Relaxed structures from a DFT study of NH3 adsorbed on Si-terminated NbSi2(10-12)

They can include metastable forms and reference structures, such as a clean host or a free molecule. Learned potentials proposed many of the starting structures, and made any amorphous part.

A slab (H3NNb27Si60), relaxed in rev-vdW-DF2 with the first 45 atoms held:
91
Lattice="14.3393 0 0 -4.658 10.7008 0 0 0 22.5" pbc="T T F"
Si 10.837 1.617 6
Si 6.56 2.243 6.037
Si -0.275 5.184 6
Si 9.787 5.81 6.037
Si 2.952 8.751 6
Si -1.325 9.377 6.037
Si 13.782 0.504 6.487
Si 2.67 4.071 6.487
Si 5.897 7.638 6.487
Nb 8.364 0.541 6.881
Si 4.105 1.081 6.863
Nb 11.592 4.108 6.881
Si 7.332 4.648 6.863
Nb 0.479 7.674 6.881
Si 10.559 8.215 6.863
Nb 0.284 2.986 7.313
Nb 3.511 6.553 7.313
Nb 6.738 10.12 7.313
Nb 1.702 0.082 7.744
Nb 4.929 3.648 7.744
Nb 8.156 7.215 7.744
Si 9.119 3.031 7.763
Si -1.993 6.598 7.763
Si 1.234 10.165 7.763
Si 12.238 1.901 8.138
Si 1.126 5.468 8.138
Si 4.353 9.035 8.138
Si 6.803 2.023 8.588
Si 2.526 2.649 8.626
Si 10.03 5.59 8.588
Si 5.753 6.216 8.626
Si -1.082 9.157 8.588
Si 8.981 9.783 8.626
Si 9.748 0.911 9.076
Si -1.364 4.478 9.076
Si 1.863 8.045 9.076
Nb 4.331 0.947 9.47
Si 0.071 1.487 9.451
Nb 7.558 4.514 9.47
Si 3.298 5.054 9.451
Nb 10.785 8.081 9.47
Si 6.525 8.621 9.451
Nb 10.589 3.393 9.901
Nb -0.523 6.96 9.901
Nb 2.704 10.526 9.901
Nb 12.003 0.496 10.306
Si 5.093 3.442 10.32
Si 8.299 6.987 10.32
Nb 4.124 7.628 10.316
Si -2.815 10.55 10.324
Nb 0.909 4.106 10.443
Si 8.222 2.304 10.71
Si 11.406 5.871 10.698
Si 0.332 9.435 10.737
Si 2.813 2.405 11.114
Si 12.855 3.086 11.218
Si 1.766 6.737 11.192
Si 9.176 9.558 11.236
Si 4.949 10.195 11.167
Si 5.972 6.004 11.258
Si 5.729 1.331 11.655
Si 8.917 4.896 11.714
Si -2.163 8.457 11.725
Nb 0.293 1.346 12.046
Nb 3.572 4.933 12.005
Nb 6.762 8.514 12.033
Si -0.836 5.482 12.112
Si 10.462 1.898 12.209
Si 2.575 9.032 12.229
Nb 3.336 0.222 12.409
Nb 6.577 3.77 12.414
Nb 9.794 7.338 12.399
Si 12.259 0.203 12.942
Nb 7.96 0.886 12.87
Nb 11.16 4.448 12.872
Nb 0.079 8.017 12.947
Si 4.396 7.345 12.966
Si 1.744 3.197 13.173
Si 1.295 5.523 13.199
Si 7.421 6.196 13.233
Si -3.71 9.743 13.205
Si 4.212 2.644 13.252
Si 12.716 2.535 13.591
Si 8.895 3.285 13.602
Si -2.268 6.863 13.615
Si 4.969 9.766 13.559
Si 0.999 10.514 13.552
N 0.634 7.915 15.253
H 1.627 8.106 15.429
H 0.419 6.995 15.648
H 0.088 8.609 15.773

A slab (H3NNb27Si60), relaxed in rev-vdW-DF2 with the first 45 atoms held:
91
Lattice="14.3393 0 0 -4.658 10.7008 0 0 0 22.5" pbc="T T F"
Si 10.837 1.617 6
Si 6.56 2.243 6.037
Si -0.275 5.184 6
Si 9.787 5.81 6.037
Si 2.952 8.751 6
Si -1.325 9.377 6.037
Si 13.782 0.504 6.487
Si 2.67 4.071 6.487
Si 5.897 7.638 6.487
Nb 8.364 0.541 6.881
Si 4.105 1.081 6.863
Nb 11.592 4.108 6.881
Si 7.332 4.648 6.863
Nb 0.479 7.674 6.881
Si 10.559 8.215 6.863
Nb 0.284 2.986 7.313
Nb 3.511 6.553 7.313
Nb 6.738 10.12 7.313
Nb 1.702 0.082 7.744
Nb 4.929 3.648 7.744
Nb 8.156 7.215 7.744
Si 9.119 3.031 7.763
Si -1.993 6.598 7.763
Si 1.234 10.165 7.763
Si 12.238 1.901 8.138
Si 1.126 5.468 8.138
Si 4.353 9.035 8.138
Si 6.803 2.023 8.588
Si 2.526 2.649 8.626
Si 10.03 5.59 8.588
Si 5.753 6.216 8.626
Si -1.082 9.157 8.588
Si 8.981 9.783 8.626
Si 9.748 0.911 9.076
Si -1.364 4.478 9.076
Si 1.863 8.045 9.076
Nb 4.331 0.947 9.47
Si 0.071 1.487 9.451
Nb 7.558 4.514 9.47
Si 3.298 5.054 9.451
Nb 10.785 8.081 9.47
Si 6.525 8.621 9.451
Nb 10.589 3.393 9.901
Nb -0.523 6.96 9.901
Nb 2.704 10.526 9.901
Nb 12.006 0.499 10.312
Si 5.082 3.425 10.317
Nb 0.89 4.064 10.315
Si 8.311 6.992 10.319
Nb 4.122 7.628 10.309
Si -2.799 10.571 10.316
Si 8.22 2.302 10.706
Si 11.449 5.866 10.749
Si 0.339 9.441 10.705
Si 12.827 3.087 11.196
Si 1.724 6.635 11.177
Si 9.182 9.572 11.245
Si 4.954 10.201 11.181
Si 2.732 2.439 11.253
Si 5.957 6.003 11.254
Si 5.706 1.33 11.71
Si 8.964 4.896 11.716
Si -2.161 8.486 11.671
Nb 0.318 1.385 12.026
Nb 3.541 4.955 12.036
Nb 6.769 8.517 12.035
Si 10.477 1.897 12.219
Si -0.655 5.475 12.238
Si 2.579 9.033 12.209
Nb 3.359 0.214 12.403
Nb 6.584 3.774 12.39
Nb 9.811 7.36 12.402
Si 12.284 0.194 12.948
Nb 7.963 0.875 12.859
Si 1.165 3.799 12.947
Si 4.391 7.356 12.945
Nb 0.088 8.031 12.863
Nb 11.209 4.455 12.988
Si 4.199 2.639 13.211
Si 7.446 6.202 13.201
Si -3.682 9.779 13.198
Si 12.852 2.542 13.561
Si 8.863 3.253 13.552
Si 1.71 6.183 13.572
Si -2.199 6.969 13.567
Si 4.912 9.721 13.574
Si 1.032 10.431 13.603
N 11.125 4.696 15.375
H 10.375 5.344 15.64
H 10.925 3.793 15.815
H 11.999 5.053 15.777

A slab (H3NNb27Si60), relaxed in rev-vdW-DF2 with the first 45 atoms held:
91
Lattice="14.3393 0 0 -4.658 10.7008 0 0 0 22.5" pbc="T T F"
Si 10.837 1.617 6
Si 6.56 2.243 6.037
Si -0.275 5.184 6
Si 9.787 5.81 6.037
Si 2.952 8.751 6
Si -1.325 9.377 6.037
Si 13.782 0.504 6.487
Si 2.67 4.071 6.487
Si 5.897 7.638 6.487
Nb 8.364 0.541 6.881
Si 4.105 1.081 6.863
Nb 11.592 4.108 6.881
Si 7.332 4.648 6.863
Nb 0.479 7.674 6.881
Si 10.559 8.215 6.863
Nb 0.284 2.986 7.313
Nb 3.511 6.553 7.313
Nb 6.738 10.12 7.313
Nb 1.702 0.082 7.744
Nb 4.929 3.648 7.744
Nb 8.156 7.215 7.744
Si 9.119 3.031 7.763
Si -1.993 6.598 7.763
Si 1.234 10.165 7.763
Si 12.238 1.901 8.138
Si 1.126 5.468 8.138
Si 4.353 9.035 8.138
Si 6.803 2.023 8.588
Si 2.526 2.649 8.626
Si 10.03 5.59 8.588
Si 5.753 6.216 8.626
Si -1.082 9.157 8.588
Si 8.981 9.783 8.626
Si 9.748 0.911 9.076
Si -1.364 4.478 9.076
Si 1.863 8.045 9.076
Nb 4.331 0.947 9.47
Si 0.071 1.487 9.451
Nb 7.558 4.514 9.47
Si 3.298 5.054 9.451
Nb 10.785 8.081 9.47
Si 6.525 8.621 9.451
Nb 10.589 3.393 9.901
Nb -0.523 6.96 9.901
Nb 2.704 10.526 9.901
Nb 12.008 0.491 10.314
Si 5.081 3.417 10.32
Nb 0.894 4.057 10.308
Nb 4.114 7.63 10.305
Si -2.804 10.551 10.323
Si 8.336 6.995 10.355
Si 8.221 2.305 10.709
Si 11.433 5.878 10.724
Si 0.334 9.437 10.706
Si 12.831 3.069 11.18
Si 5.929 5.971 11.186
Si 1.726 6.633 11.173
Si 4.944 10.214 11.187
Si 2.726 2.426 11.252
Si 9.172 9.538 11.267
Si 5.712 1.321 11.704
Si 8.924 4.906 11.743
Si -2.19 8.435 11.73
Nb 0.309 1.389 12.029
Nb 3.533 4.945 12.031
Nb 6.733 8.511 12.031
Si 10.455 1.897 12.212
Si -0.633 5.447 12.192
Si 2.578 9.031 12.207
Nb 3.367 0.199 12.403
Nb 6.579 3.759 12.404
Nb 9.791 7.342 12.548
Nb 7.963 0.887 12.867
Si 1.163 3.79 12.948
Nb 11.196 4.441 12.863
Si 4.385 7.344 12.938
Nb 0.089 8.015 12.858
Si 12.256 0.2 12.953
Si 4.208 2.634 13.203
Si 7.264 6.2 13.162
Si -3.635 9.84 13.17
Si 12.785 2.558 13.571
Si 8.927 3.284 13.609
Si 1.712 6.169 13.567
Si -2.114 6.802 13.592
Si 4.875 9.702 13.579
Si 1.041 10.426 13.601
N 9.369 7.407 14.942
H 8.6 8.061 15.127
H 9.1 6.496 15.33
H 10.193 7.734 15.457

A slab (H3NNb27Si60), relaxed in rev-vdW-DF2 with the first 45 atoms held:
91
Lattice="14.3393 0 0 -4.658 10.7008 0 0 0 22.5" pbc="T T F"
Si 10.837 1.617 6
Si 6.56 2.243 6.037
Si -0.275 5.184 6
Si 9.787 5.81 6.037
Si 2.952 8.751 6
Si -1.325 9.377 6.037
Si 13.782 0.504 6.487
Si 2.67 4.071 6.487
Si 5.897 7.638 6.487
Nb 8.364 0.541 6.881
Si 4.105 1.081 6.863
Nb 11.592 4.108 6.881
Si 7.332 4.648 6.863
Nb 0.479 7.674 6.881
Si 10.559 8.215 6.863
Nb 0.284 2.986 7.313
Nb 3.511 6.553 7.313
Nb 6.738 10.12 7.313
Nb 1.702 0.082 7.744
Nb 4.929 3.648 7.744
Nb 8.156 7.215 7.744
Si 9.119 3.031 7.763
Si -1.993 6.598 7.763
Si 1.234 10.165 7.763
Si 12.238 1.901 8.138
Si 1.126 5.468 8.138
Si 4.353 9.035 8.138
Si 6.803 2.023 8.588
Si 2.526 2.649 8.626
Si 10.03 5.59 8.588
Si 5.753 6.216 8.626
Si -1.082 9.157 8.588
Si 8.981 9.783 8.626
Si 9.748 0.911 9.076
Si -1.364 4.478 9.076
Si 1.863 8.045 9.076
Nb 4.331 0.947 9.47
Si 0.071 1.487 9.451
Nb 7.558 4.514 9.47
Si 3.298 5.054 9.451
Nb 10.785 8.081 9.47
Si 6.525 8.621 9.451
Nb 10.589 3.393 9.901
Nb -0.523 6.96 9.901
Nb 2.704 10.526 9.901
Nb 12.005 0.494 10.308
Si 5.102 3.443 10.322
Nb 0.894 4.064 10.311
Si 8.315 6.996 10.321
Nb 4.12 7.629 10.305
Si -2.811 10.552 10.311
Si 8.226 2.301 10.709
Si 11.446 5.871 10.71
Si 0.344 9.425 10.699
Si 12.838 3.07 11.183
Si 1.717 6.637 11.168
Si 4.947 10.204 11.182
Si 2.685 2.431 11.277
Si 5.962 6.003 11.252
Si 9.179 9.569 11.272
Si 5.738 1.296 11.695
Si 8.939 4.904 11.71
Si -2.181 8.449 11.704
Nb 0.314 1.382 12.046
Nb 3.538 4.977 12.018
Nb 6.761 8.516 12.037
Si 10.463 1.905 12.211
Si -0.656 5.473 12.224
Si 2.574 9.047 12.225
Nb 3.367 0.184 12.351
Nb 6.6 3.77 12.398
Nb 9.808 7.339 12.411
Si 12.253 0.223 12.944
Nb 7.964 0.895 12.875
Si 1.151 3.83 12.939
Nb 11.195 4.455 12.865
Si 4.381 7.375 12.941
Nb 0.076 8.029 12.862
Si 4.245 2.706 13.152
Si 7.416 6.201 13.219
Si -3.645 9.775 13.209
Si 12.788 2.582 13.578
Si 8.924 3.302 13.598
Si 1.756 6.242 13.568
Si -2.198 6.867 13.609
Si 4.928 9.744 13.577
Si 1.012 10.433 13.605
N 3.787 2.548 15.11
H 2.8 2.267 15.209
H 4.376 1.813 15.527
H 3.938 3.433 15.611
